Relaxed structures: NbRh on amorphous Al2O3

The learned potential PET-MAD made the oxide and the electrode by melting and quenching. DFT then relaxed the atoms toward forces of 0.1 eV/Å.

A periodic stack of oxide and electrode (Al58Nb39O87Rh38), relaxed in r2SCAN:
222
Lattice="10.5 0 0 0 10.5 0 0 0 28.3941" pbc="T T T"
O 0.754 6.905 0.211
Al 1.543 3.266 0.266
O 8.996 6.029 0.294
O 8.794 8.576 0.268
O 4.382 10.42 0.278
O 6.373 6.952 0.354
Al 8.532 10.414 0.412
Al 4.642 1.571 0.548
O 3.336 2.785 0.473
O 1.082 1.619 1.034
O 0.083 4.121 1.05
Al 5.102 5.964 1.113
O 1.911 9.328 1.201
Al 7.426 8.019 1.253
O 3.487 6.598 1.422
Al 10.373 5.856 1.537
O 7.16 9.703 1.632
O 9.227 0.922 1.713
Al 9.292 2.755 1.716
O 5.709 1.563 1.966
O 7.837 3.6 2.398
O 5.686 5.057 2.481
Al 0.39 0.982 2.567
Al 6.372 0.122 2.848
O 1.033 6.44 2.781
O 7.126 7.164 2.77
Al 1.913 9.501 2.887
Al 7.532 5.33 3.021
Al 2.737 6.614 3.014
Al 6.467 2.701 3.104
O 9.268 5.79 3.07
O 10.344 2.526 3.277
O 0.156 9.82 3.329
O 2.174 0.708 3.369
O 3.171 5.141 3.835
O 2.7 8.219 3.807
O 7.194 1.264 3.969
O 5.582 9.468 3.986
O 5.142 3.104 4.165
Al 4.966 4.898 4.228
Al 10.497 6.339 4.243
Al 6.367 7.813 4.211
O 7.022 4.849 4.663
O 5.12 6.671 4.755
Al 0.063 3.173 4.897
Al 2.341 1.049 5.1
O 0.574 4.894 5.106
Al 10.412 9.534 5.053
O 0.332 7.803 5.211
O 7.622 7.961 5.337
O 1.674 2.648 5.446
Al 2.404 4.763 5.453
O 4.053 1.048 5.646
Al 2.233 8.251 5.597
Al 7.785 1.272 5.674
O 8.979 2.808 5.651
O 1.559 9.994 5.696
Al 5.007 10.035 5.655
O 9.039 10.337 5.823
Al 4.844 2.691 5.908
Al 7.691 4.016 6.043
O 4.046 4.287 6.042
O 2.637 6.539 6.103
O 4 8.686 6.226
O 6.6 2.603 6.365
Al 4.376 6.903 6.375
O 6.575 10.441 6.362
Al 7.811 9.173 6.515
O 7.941 5.031 7.43
O 5.401 6.346 7.661
O 7.736 8.223 7.978
Al 7.12 6.508 8.191
Rh 5.799 2.824 8.587
Nb 4.579 4.966 9.233
Nb 8.235 3.856 9.272
Rh 9.331 1.281 9.354
Rh 0.48 9.388 9.73
Nb 4.297 1.33 9.839
Nb 8.474 8.954 9.777
Rh 2.096 5.277 9.872
Rh 0.023 3.827 10.128
Nb 9.838 6.656 10.18
Nb 2.469 7.655 10.427
Rh 7.28 5.825 10.504
Rh 5.146 7.257 10.611
Rh 5.53 9.783 10.568
Nb 1.057 1.35 10.662
Nb 7.307 1.306 10.672
Rh 3.055 2.976 11.206
Rh 2.904 9.936 11.164
Nb 5.775 3.651 11.337
Nb 3.464 5.524 12.074
Nb 8.676 3.95 12.171
Nb 0.159 9.156 12.151
Rh 7.714 9.662 12.151
Rh 9.611 1.142 12.283
Nb 0.583 6.064 12.261
Nb 4.795 0.983 12.534
Nb 8.313 7.251 12.538
Rh 0.828 3.476 12.684
Nb 4.826 8.227 12.874
Rh 6.182 5.714 12.995
Rh 2.055 1.018 13.107
Rh 7.226 1.865 13.315
Rh 2.296 8.038 13.48
Nb 3.527 3.182 13.926
Rh 6.066 9.895 14.341
Rh 10.132 7.586 14.39
Nb 10.029 2.311 14.518
Nb 1.404 5.262 14.618
Nb 8.623 10.106 14.587
Nb 6.653 4.065 14.71
Nb 9.157 5.069 14.766
Nb 4.13 5.888 14.787
Rh 0.622 10.076 14.801
Nb 3.461 10.484 15.128
Rh 5.445 1.829 15.25
Nb 7.01 7.282 15.196
Rh 1.793 2.096 15.612
Rh 4.564 8.27 15.87
Rh 8.001 2.233 16.136
Nb 1.785 7.922 16.07
Nb 9.125 8.091 16.697
Nb 2.705 4.266 16.807
Rh 10.343 3.523 16.952
Rh 5.346 5.3 16.979
Nb 6.562 10.282 16.962
Rh 0.37 6.09 17.102
Nb 9.675 0.606 17.201
Rh 8.05 5.156 17.227
Rh 1.715 10.304 17.218
Rh 3.9 1.42 17.315
Nb 6.093 2.983 17.665
Rh 3.197 6.737 17.804
Nb 6.426 7.358 17.873
Nb 3.805 9.115 18.29
Nb 1.633 2.157 18.415
Nb 0.549 8.555 18.839
Rh 8.43 9.25 18.752
Rh 3.936 3.788 18.918
Rh 7.498 1.322 19.075
Nb 9.117 3.324 19.149
Nb 9.385 6.329 19.305
Nb 1.295 5.054 19.404
Rh 5.974 9.541 19.524
Rh 10.156 0.701 19.617
Nb 4.689 1.158 19.658
Rh 2.256 0.082 19.864
Rh 0.826 2.864 20.679
O 2.332 6.048 20.945
O 8.385 4.863 21
O 9.914 7.727 20.978
O 5.244 4.652 21.262
O 5.189 1.926 21.382
O 7.045 7.189 21.534
Al 6.84 5.467 21.622
Al 0.923 6.967 21.617
Al 6.651 0.644 21.724
Al 3.793 5.58 21.811
Al 9.764 4.263 22.016
Al 8.536 8.182 21.991
O 7.526 9.601 22.022
Al 5.888 8.464 22.375
Al 5.741 3.203 22.506
O 4.337 7.169 22.557
O 0.295 5.612 22.665
O 5.217 10.122 22.721
O 7.157 2.007 22.87
O 1.544 8.008 22.923
O 3.07 4.66 23.226
O 6.41 4.887 23.342
O 9.252 3.676 23.556
O 9.192 7.847 23.616
O 4.754 2.481 23.832
Al 4.46 0.594 23.911
Al 1.422 5.129 23.923
Al 3.043 7.485 23.872
O 6.543 7.868 23.936
Al 8.226 2.495 24.215
O 2.784 1.111 24.341
Al 3.051 3.048 24.311
Al 5.935 6.272 24.394
Al 0.291 7.867 24.465
O 1.363 3.513 24.586
O 1.622 6.618 24.863
O 3.34 9.001 24.877
Al 8.028 7.884 25.041
O 0.489 9.655 24.96
O 4.339 6.634 25.09
O 9.545 1.634 25.179
Al 2.12 10.253 25.264
O 5.315 0.621 25.48
O 7.995 9.672 25.482
O 7.097 2.656 25.603
Al 5.348 2.396 25.693
Al 0.093 3.061 25.71
O 7.094 6.41 25.788
Al 9.559 10.444 25.75
O 3.872 3.404 25.874
O 9.649 7.627 26.036
Al 4.301 8.053 26.125
O 9.895 4.476 26.359
Al 6.517 10.168 26.4
O 5.757 8.68 26.693
O 2.145 10.424 27.029
O 1.05 2.43 27.082
Al 6.541 5.861 27.34
O 9.906 0.046 27.489
Al 7.292 2.539 27.457
O 3.18 7.886 27.479
O 5.453 2.494 27.588
Al 3.877 3.892 27.561
O 7.315 4.368 27.607
O 7.312 0.663 27.652
Al 9.085 4.432 27.85
Al 9.776 7.4 27.762
Al 0.888 0.861 27.868
O 2.328 4.794 27.922
O 4.887 5.297 27.859
Al 2.422 6.508 28.301
Al 3.017 9.489 28.305
O 8.827 2.719 28.355

A periodic stack of oxide and electrode (Al58Nb39O87Rh38), relaxed in r2SCAN:
222
Lattice="10.5 0 0 0 10.5 0 0 0 27.5199" pbc="T T T"
O 9.91 0.672 0.147
O 2.643 1.732 0.321
O 7.207 2.252 0.385
O 6.98 7.341 0.543
O 2.336 9.772 0.556
Al 2.328 7.854 0.735
Al 8.314 0.951 0.945
Al 0.433 9.835 0.873
O 0.513 3.051 1.102
O 4.234 7.926 1.052
O 5.243 3.475 1.236
Al 7.097 3.958 1.191
Al 1.612 4.556 1.324
O 2.453 6.231 1.544
O 0.709 8.169 1.621
Al 2.523 0.727 1.72
O 0.049 5.248 1.963
Al 7.326 7.049 2.279
O 0.963 0.325 2.426
O 8.228 3.465 2.442
Al 9.943 3.606 2.366
O 6.822 5.379 2.408
O 8.712 0.586 2.589
Al 0.101 6.867 2.637
Al 4.243 3.172 2.669
O 2.726 4.094 2.747
Al 4.607 7.998 2.768
O 3.769 1.401 2.861
O 8.899 7.259 3.056
O 6.314 8.276 3.092
Al 2.784 5.803 3.211
Al 10.15 0.895 3.514
O 3.834 9.268 3.691
O 10.421 2.671 3.807
O 4.269 6.527 3.762
Al 7.483 4.401 3.934
O 1.354 6.555 3.885
Al 4.363 0.42 4.202
O 5.083 3.525 4.154
O 9.147 5.085 4.449
O 6.122 0.323 4.667
Al 6.493 9.063 4.729
Al 8.578 6.75 4.865
O 7.953 3.013 5.038
O 6.914 5.957 4.955
O 10.129 0.066 5.107
Al 9.837 3.642 5.24
O 7.999 8.506 5.309
Al 5.247 6.372 5.353
Al 3.528 8.812 5.573
O 3.528 0.097 5.724
Al 7.087 1.636 5.685
Al 1.146 6.534 5.664
O 10.08 7.357 5.696
O 5.221 8.157 5.652
Al 4.479 3.525 5.833
O 0.885 4.794 5.897
Al 9.577 9.043 5.87
O 2.397 7.667 6.074
O 2.95 2.754 6.337
O 4.454 5.205 6.383
O 5.728 2.441 6.476
O 10.338 2.657 6.609
Al 10.146 0.897 6.841
O 8.15 0.849 6.863
Al 1.393 3.544 7.101
Al 3.112 1.095 7.175
O 1.377 0.808 7.34
O 9.912 9.624 7.473
Nb 6.027 2.788 8.464
Nb 4.367 4.882 8.698
Nb 7.574 10.403 8.707
Rh 5.013 0.125 8.82
Rh 5.5 7.833 8.802
Rh 1.778 4.466 9.349
Nb 7.008 5.529 9.347
Rh 1.64 0.763 9.398
Nb 10.291 8.974 9.354
Nb 10.001 5.735 9.576
Rh 8.202 7.784 9.697
Rh 8.166 2.96 9.818
Nb 3.081 9.195 9.805
Nb 3.807 2.16 10.034
Rh 1.62 7.12 10.1
Rh 9.531 0.718 10.498
Nb 0.405 2.871 10.644
Nb 4.566 6.691 10.753
Nb 6.551 1.111 10.878
Rh 6.306 8.965 11.027
Nb 6.077 3.951 11.275
Rh 3.423 4.226 11.522
Rh 1.044 9.589 11.544
Rh 9.025 4.717 11.644
Rh 4.149 10.369 11.641
Rh 9.86 7.296 11.86
Rh 2.238 1.709 12.015
Nb 7.258 6.578 12.122
Nb 8.64 9.588 12.109
Nb 1.306 5.584 12.191
Rh 2.812 7.774 12.518
Nb 8.339 2.295 12.877
Nb 4.959 2.252 13.108
Rh 0.355 3.422 13.177
Nb 5.211 8.367 13.308
Rh 6.576 0.015 13.381
Nb 0.335 0.793 13.468
Nb 4.365 5.518 13.551
Rh 7.127 4.336 13.754
Rh 2.765 10.194 13.812
Nb 0.493 8.411 13.964
Rh 2.801 3.426 14.181
Rh 8.178 7.871 14.224
Nb 9.492 5.513 14.38
Rh 1.819 6.186 14.641
Nb 8.917 10.434 15.064
Rh 9.296 2.794 15.236
Rh 5.981 6.443 15.268
Nb 4.234 0.844 15.387
Rh 5.168 3.721 15.419
Nb 3.433 8.134 15.408
Rh 6.804 1.617 15.553
Nb 1.319 2.211 15.77
Nb 6.587 9.201 15.855
Rh 1.162 9.991 16.041
Nb 7.591 4.147 16.528
Rh 0.349 4.69 16.559
Nb 3.247 5.12 16.638
Nb 8.393 6.794 16.728
Nb 0.839 7.452 16.919
Rh 9.233 9.383 17.454
Rh 2.946 0.91 17.581
Nb 4.958 2.683 17.643
Nb 5.199 6.973 17.6
Rh 3.017 8.637 17.746
Nb 7.732 1.057 17.835
Rh 9.976 2.451 17.849
Rh 5.376 10.267 17.787
Nb 0.592 0.257 18.44
Nb 2.022 3.198 18.612
Nb 7.221 8.56 18.742
Nb 1.983 5.901 18.753
Rh 7.233 3.369 18.888
Rh 9.825 7.171 18.948
Nb 9.77 4.696 19.02
Rh 4.753 4.818 18.97
Rh 7.318 5.93 18.969
Al 3.771 0.018 19.832
O 2.06 10.253 20.331
O 4.596 1.594 20.549
O 7.575 0.841 20.562
O 2.165 2.758 20.683
O 7.609 8.682 20.703
O 10.063 0.807 20.85
Al 8.85 2.223 20.796
O 9.909 3.752 20.913
O 4.912 9.776 21.122
Al 8.733 9.99 21.139
Al 5.96 0.75 21.296
Al 7.537 6.966 21.334
Al 3.773 2.807 21.44
O 4.26 4.5 21.47
Al 0.835 10.257 21.539
Al 0.953 3.5 21.7
O 5.663 7.022 21.655
O 10.193 8.914 21.722
O 7.345 5.123 22.005
Al 5.621 5.341 22.107
Al 4.85 8.444 22.222
O 8.463 2.48 22.634
O 1.766 4.777 22.567
O 6.137 1.416 22.889
O 8.371 10.141 22.87
O 8.163 7.41 22.989
Al 8.35 4.188 23.108
O 3.838 2.771 23.249
O 3.364 8.515 23.21
O 0.729 2.666 23.285
Al 3.398 4.541 23.333
O 1.238 10.48 23.266
Al 9.401 8.665 23.374
O 5.765 8.8 23.7
Al 7.863 1.097 23.751
O 5.014 5.25 23.787
O 9.754 4.91 23.911
Al 1.88 9.004 24.021
Al 0.87 4.254 24.192
Al 0.556 1.288 24.334
Al 5.141 1.888 24.321
O 0.427 8.043 24.275
Al 7.141 7.932 24.354
O 7.538 4.185 24.731
Al 4.337 9.28 24.715
O 2.456 4.902 24.825
O 4.168 0.548 24.911
O 9.434 0.842 24.882
O 8.471 8.818 25.097
O 6.731 0.997 25.177
Al 5.911 4.903 25.313
O 6.796 6.615 25.507
O 2.708 9.286 25.543
O 1.595 1.385 25.734
O 5.232 3.211 25.744
Al 9.103 4.533 25.663
O 0.113 3.591 25.844
Al 0.304 7.517 25.986
O 5.386 8.854 26.173
Al 9.148 10.136 26.237
O 9.557 6.286 26.258
Al 2.904 5.526 26.386
Al 3.013 0.442 26.467
O 4.635 5.923 26.532
Al 6.203 10.428 26.478
O 1.884 6.996 26.681
O 10.403 8.975 26.841
Al 7.933 6.494 26.86
Al 1.254 2.669 27.017
O 7.803 4.777 27.248
Al 5.335 7.432 27.219
O 4.894 0.744 27.337
Al 5.476 2.398 27.339
O 2.295 4.202 27.296
O 7.679 10.152 27.364

A periodic stack of oxide and electrode (Al58Nb39O87Rh38), relaxed in r2SCAN:
222
Lattice="10.5 0 0 0 10.5 0 0 0 28.149" pbc="T T T"
O 8.211 8.385 0.116
O 0.271 0.756 0.253
O 5.71 0.256 0.368
O 7.949 1.984 0.429
O 5.546 7.514 0.374
Al 6.402 9.034 0.408
Al 6.322 6.002 0.616
Al 9.222 7.126 0.802
Al 9.43 1.444 1.138
Al 1.7 1.432 1.379
Al 3.296 6.132 1.374
O 4.924 5.2 1.526
O 7.875 6.226 1.624
Al 1.62 8.731 1.568
Al 6.766 0.942 1.749
O 0.186 7.567 1.797
O 2.631 2.653 2.143
O 6.647 9.565 2.156
O 0.13 2.047 2.344
O 5.861 2.321 2.291
O 2.978 7.752 2.272
O 2.024 5.307 2.398
O 1.81 10.337 2.364
O 8.487 0.773 2.506
Al 5.329 3.863 2.77
Al 0.754 6.347 3.062
Al 7.992 5.904 3.348
Al 2.292 3.687 3.439
O 9.754 5.445 3.451
Al 9.663 1.334 3.664
O 6.77 4.602 3.713
Al 6.639 9.019 3.802
O 3.975 4.207 3.907
Al 1.88 0.318 4.093
O 7.775 7.55 4.054
Al 3.28 7.975 4.074
O 5.14 8.096 4.214
O 1.314 7.438 4.345
O 0.129 0.16 4.656
O 2.304 1.922 4.677
O 9.32 2.667 4.705
O 1.269 4.416 4.818
O 2.936 9.607 4.836
O 6.986 10.411 4.839
Al 9.958 4.35 4.907
O 5.083 2.207 5.436
Al 3.967 5.01 5.431
O 3.498 6.693 5.392
Al 6.913 4.345 5.519
O 8.394 5.439 5.547
Al 6.422 1.222 5.846
Al 8.231 7.257 5.755
Al 5.177 7.322 5.864
Al 3.474 2.135 5.965
O 5.58 5.42 6.028
Al 0.857 7.529 6.047
O 9.658 8.218 6.081
O 7.395 2.786 6.309
Al 10.25 9.939 6.278
Al 9.123 2.422 6.549
O 6.794 7.825 6.534
O 3.174 3.885 6.59
O 10.21 3.768 6.672
Al 3.052 9.644 6.707
Al 1.375 4.323 6.801
O 1.32 9.122 6.761
O 4.523 8.695 6.876
O 0.98 6.095 7.033
O 9.513 0.796 7.168
O 3.163 0.858 7.158
O 6.277 0.394 7.406
Al 6.125 9.099 7.643
Nb 3.794 4.509 8.857
Nb 0.653 5.874 9.132
Nb 3.184 0.841 9.293
Rh 1.983 8.967 9.337
Nb 6.256 0.733 9.431
Nb 9.296 0.995 9.442
Rh 6.021 6.718 9.39
Rh 1.748 3.112 9.527
Rh 9.576 3.821 9.65
Rh 7.513 8.991 9.748
Nb 6.973 4.386 9.844
Rh 8.704 6.473 9.787
Rh 3.01 6.642 9.898
Nb 4.633 8.8 10.135
Rh 0.96 0.606 10.488
Nb 4.68 2.969 10.708
Nb 9.835 8.903 10.728
Rh 7.648 2.145 11.077
Rh 0.718 6.851 11.434
Nb 4.756 5.749 11.471
Rh 4.749 0.299 11.637
Nb 2.022 4.525 11.569
Nb 7.231 7.2 11.843
Rh 0 2.69 11.937
Nb 2.368 9.057 11.88
Nb 9.311 4.993 11.953
Nb 7.52 10.234 12.194
Nb 2.638 1.769 12.285
Rh 6.673 4.327 12.374
Rh 5.145 8.417 12.617
Rh 2.893 6.763 13.1
Rh 9.491 8.084 13.116
Nb 0.258 0.334 13.185
Nb 5.57 2.121 13.39
Rh 3.682 4.041 13.472
Nb 8.489 2.431 13.619
Rh 0.44 5.702 13.997
Rh 3.174 10.395 14.005
Rh 5.411 6.084 14.067
Rh 8.125 5.607 14.178
Nb 1.096 3.391 14.407
Rh 7.162 8.064 14.421
Rh 5.87 10.382 14.398
Nb 1.208 8.226 14.697
Nb 8.915 10.162 14.845
Nb 4.247 8.266 15.12
Nb 6.001 3.944 15.321
Rh 3.752 2.196 15.571
Nb 3.228 5.628 15.678
Nb 1.625 0.356 15.929
Rh 7.315 1.65 15.916
Rh 10.078 1.808 15.905
Nb 9.36 7.343 15.954
Nb 8.966 4.182 16.116
Nb 6.643 6.448 16.522
Nb 6.783 9.465 16.644
Nb 0.781 5.596 16.784
Rh 4.132 10.248 16.849
Nb 2.158 3.165 17.244
Nb 2.103 8.23 17.261
Rh 9.862 9.619 17.271
Nb 5.237 1.917 17.769
Rh 4.63 4.55 17.77
Rh 4.779 7.652 17.803
Rh 7.215 3.575 17.936
Nb 8.5 1.006 18.263
Rh 9.822 3.103 18.262
Rh 1.031 0.933 18.355
Rh 8.836 5.676 18.411
Nb 8.084 8.133 18.515
Rh 0.265 7.387 18.732
Rh 6.1 10.066 18.945
Nb 2.954 6.069 18.994
Nb 3.089 10.483 19.16
Rh 0.951 4.782 19.259
Nb 6.407 5.601 19.275
Rh 3.273 2.556 19.351
O 8.855 1.044 20.3
Al 8.063 9.944 20.85
O 3.07 6.521 21.144
O 2.319 9.657 21.076
Al 7.78 2.137 21.179
O 9.803 9.23 21.173
O 6.447 6 21.294
O 6.528 3.399 21.434
Al 0.678 10.26 21.592
O 4.51 1.245 21.728
O 0.93 1.585 21.657
Al 3.206 8.231 21.733
O 4.93 8.8 21.698
Al 2.748 1.712 21.805
O 3.369 3.483 21.811
O 7.094 0.601 21.931
O 8.889 3.307 21.971
Al 5.037 2.906 22.137
Al 6.164 7.551 22.089
Al 9.295 7.761 22.08
O 7.662 8.46 22.054
Al 7.632 4.764 22.204
Al 2.627 5.07 22.153
O 8.991 5.996 22.221
Al 5.503 10.419 22.314
Al 0.058 2.99 22.37
O 0.905 4.62 22.538
Al 10.273 5.723 23.437
O 0.046 7.473 23.361
O 2.809 7.987 23.442
O 0.658 10.009 23.355
O 2.712 1.288 23.613
O 3.398 5.344 23.74
O 5.649 7.322 23.775
O 5.093 2.866 23.889
O 7.155 4.909 23.869
O 0.091 2.41 24.033
O 5.199 10.437 24.023
Al 1.237 8.468 24.274
Al 1.157 0.874 24.374
Al 3.973 6.942 24.49
Al 4.191 1.459 24.651
Al 4.326 4.192 24.836
Al 6.543 6.176 24.834
O 9.998 5.057 25.026
O 3.357 2.947 25.601
Al 10.306 3.295 25.568
O 5.009 5.64 25.56
O 1.722 9.614 25.587
Al 5.152 9.57 25.591
O 1.523 7.045 25.67
O 7.927 6.87 25.753
O 4.037 8.187 25.836
O 0.901 1.479 26.07
O 4.304 0.511 26.169
O 9.664 9.465 26.221
O 8.769 3.462 26.424
Al 8.712 5.346 26.45
Al 8.226 8.56 26.482
O 6.61 9.241 26.473
O 1.115 4.004 26.745
Al 2.49 8.162 26.713
Al 2.16 2.562 26.777
Al 1.114 5.813 26.938
Al 0.581 10.234 26.926
O 5.672 2.716 27.122
Al 7.295 3.158 27.432
O 7.225 4.987 27.579
O 9.931 6.117 27.605
Al 4.689 1.392 27.658
O 2.492 6.454 27.938
O 1.673 9.071 28.003
O 2.886 1.625 28.056

A periodic stack of oxide and electrode (Al58Nb39O87Rh38), relaxed in r2SCAN:
222
Lattice="10.5 0 0 0 10.5 0 0 0 27.9727" pbc="T T T"
O 8.254 0.37 0.214
O 8.159 2.932 0.484
Al 4.977 5.126 0.501
O 5.414 3.346 0.64
Al 7.686 7.062 0.574
O 5.932 6.554 0.682
O 3.249 5.207 0.956
O 4.604 0.716 1.074
O 3.773 8.514 1.054
Al 2.121 7.631 1.194
O 0.687 6.382 1.258
Al 2.942 10.168 1.26
Al 0.743 2.093 1.401
O 7.017 8.594 1.531
Al 6.936 3.192 1.661
Al 8.532 0.731 1.887
O 1.547 3.505 1.914
Al 5.33 8.065 1.872
O 1.447 9.166 1.888
O 2.166 1.137 1.984
O 8.442 6.751 2.226
O 6.995 1.514 2.491
O 9.886 1.776 2.479
Al 2.128 5.105 2.463
O 9.247 9.796 2.569
Al 5.385 0.763 2.664
O 6.653 4.521 2.695
Al 10.092 6.339 2.678
O 2.571 6.826 2.777
Al 8.221 8.437 2.872
Al 2.713 2.496 3.129
O 5.229 9.579 3.086
O 5.16 7.021 3.367
O 3.264 4.169 3.528
Al 0.553 9.2 3.528
O 4.321 1.749 3.673
O 0.538 5.231 3.655
O 9.953 7.748 3.821
Al 6.361 5.758 3.869
Al 10.352 1.614 4.172
Al 3.361 7.395 4.255
O 1.5 2.179 4.445
O 7.454 8.454 4.491
O 2.08 8.763 4.508
Al 5.831 9.169 4.718
O 10.451 10.442 4.748
O 9.056 2.306 5.139
O 7.727 5.925 5.094
O 6.134 0.399 5.232
Al 3.768 4.59 5.151
O 5.393 5.138 5.253
Al 8.844 7.361 5.343
Al 0.931 5.447 5.364
O 2.674 5.981 5.363
Al 4.759 1.693 5.454
O 4.375 8.455 5.479
Al 7.457 1.576 5.68
O 6.239 2.794 5.911
O 3.292 0.575 6.011
O 3.576 3.042 5.978
Al 2.893 9.341 5.991
Al 2.11 1.974 6.141
O 10.359 6.543 6.178
Al 6.782 4.638 6.302
O 0.708 3.997 6.426
O 9.35 8.697 6.45
Al 9.835 10.368 6.495
O 0.507 1.33 6.805
Al 9.755 2.926 6.821
O 8.375 0.829 6.99
O 8.355 4.023 6.976
O 1.828 8.603 7.261
Al 0.092 7.812 7.462
Rh 3.074 3.178 8.318
Nb 1.04 4.535 8.548
Rh 6.309 6.275 8.595
Nb 0.831 1.071 8.884
Nb 8.143 4.756 8.866
Nb 8.036 1.093 9.051
Nb 2.187 8.658 9.307
Rh 5.734 0.267 9.407
Nb 4.072 5.517 9.44
Rh 9.359 6.827 9.447
Rh 4.702 8.217 9.442
Rh 9.953 9.541 9.437
Rh 10.007 2.922 9.623
Rh 3.122 0.454 9.7
Nb 5.326 2.89 9.678
Nb 7.38 8.781 9.975
Rh 1.534 6.305 10.24
Nb 2.278 3.039 10.723
Rh 7.667 3.273 10.807
Nb 6.71 6.386 11.309
Nb 9.857 5.143 11.439
Nb 9.204 0.587 11.605
Nb 4.497 9.292 11.633
Nb 1.362 0.085 11.743
Rh 3.89 6.484 11.656
Nb 9.997 8.105 11.658
Nb 6.463 1.017 11.809
Nb 4.877 4.035 11.982
Rh 3.858 1.455 12.143
Rh 10.457 2.762 12.388
Rh 1.862 4.836 12.448
Rh 2.076 8.212 12.514
Rh 7.36 8.932 12.549
Nb 7.627 3.767 13.21
Rh 8.441 6.352 13.393
Rh 4.878 7.88 13.744
Nb 2.248 2.537 13.803
Rh 0.615 6.764 14.045
Rh 5.351 10.483 14.118
Nb 7.834 0.717 14.215
Rh 5.123 2.77 14.192
Nb 9.851 8.965 14.171
Nb 2.719 10.162 14.16
Rh 5.922 5.499 14.276
Rh 0.091 0.872 14.38
Nb 3.312 5.423 14.402
Nb 10.395 4.471 14.484
Nb 7.027 8.129 15.003
Rh 2.756 7.79 15.323
Rh 8.747 2.714 15.446
Nb 7.538 5.056 16.029
Rh 9.279 6.93 15.957
Nb 3.615 1.35 16.13
Rh 2.187 3.961 16.197
Rh 6.385 1.537 16.264
Nb 4.651 9.261 16.487
Nb 1.301 9.703 16.649
Nb 8.617 10.207 16.602
Nb 0.482 1.855 16.717
Nb 1.237 6.41 16.771
Nb 4.77 6.484 16.844
Rh 4.83 3.786 16.85
Rh 10.103 4.327 17.21
Rh 7.231 7.857 17.563
Nb 7.973 2.777 17.94
Rh 2.781 7.978 18.017
Rh 10.072 8.364 18.098
Rh 6.647 5.205 18.344
Rh 2.698 0.337 18.417
Nb 2.992 2.937 18.354
Nb 5.508 0.956 18.485
Nb 9.034 6.06 18.586
Nb 10.079 0.466 18.882
Rh 5.235 9.068 18.935
Rh 5.197 3.163 19.497
Nb 7.831 9.427 19.496
Rh 7.576 1.379 19.924
O 9.71 6.25 20.452
Al 10.148 8.01 20.524
O 0.16 0.796 20.939
O 8.608 8.693 21.335
O 3.104 0.361 21.387
Al 1.468 10.236 21.444
O 1.12 8.455 21.464
Al 3.894 1.926 21.672
Al 9.483 5.096 21.727
O 7.734 4.8 21.768
Al 9.657 1.902 21.878
O 7.939 2.153 21.866
O 5.246 3.215 21.853
O 10.387 3.539 21.852
O 6.279 7.458 22.219
O 2.833 3.347 22.254
O 1.048 5.89 22.303
Al 6.882 3.429 22.524
Al 1.371 4.178 22.604
Al 2.129 7.32 22.577
O 3.624 6.021 22.697
O 3.561 8.492 22.726
Al 7.464 8.74 22.743
Al 4.268 4.379 22.853
Al 7.395 6.162 23.029
O 9.197 5.97 23.246
Al 4.783 7.291 23.157
O 1.535 10.456 23.243
Al 3.317 10.153 23.334
O 7.081 10.267 23.338
O 4.265 1.161 23.429
O 6.054 5.05 23.517
O 9.614 1.248 23.573
Al 7.876 1.071 24.101
O 6.751 2.474 24.135
Al 0.206 6.151 24.159
O 7.65 7.686 24.193
O 0.918 4.46 24.278
O 1.38 7.527 24.292
Al 0.505 0.639 24.447
Al 5.063 2.153 24.641
O 4.337 3.762 24.562
O 5.1 7.019 24.911
O 3.288 9.5 25.097
O 1.182 2.027 25.348
Al 5.315 5.213 25.277
Al 0.461 3.616 25.717
Al 6.69 7.594 25.693
Al 1.748 8.608 25.717
O 8.188 0.74 25.845
O 9.97 6.096 25.765
O 0.743 10.098 25.851
O 6.951 5.634 25.986
O 9.229 3.433 26.09
O 4.919 1.343 26.239
O 5.918 9.324 26.342
Al 8.58 5.111 26.393
Al 4.342 10.103 26.36
Al 1.592 1.074 26.821
O 4.355 4.954 26.78
Al 7.569 9.866 26.935
O 1.152 4.65 27.011
O 7.891 8.098 27.005
Al 8.836 1.904 27.214
O 1.547 7.595 27.224
Al 0.249 6.238 27.438
O 2.841 10.426 27.421
O 2.842 2.556 27.453
Al 2.789 4.329 27.455
O 0.176 1.658 27.768
Al 4.479 2.022 27.863
O 8.952 5.853 27.937
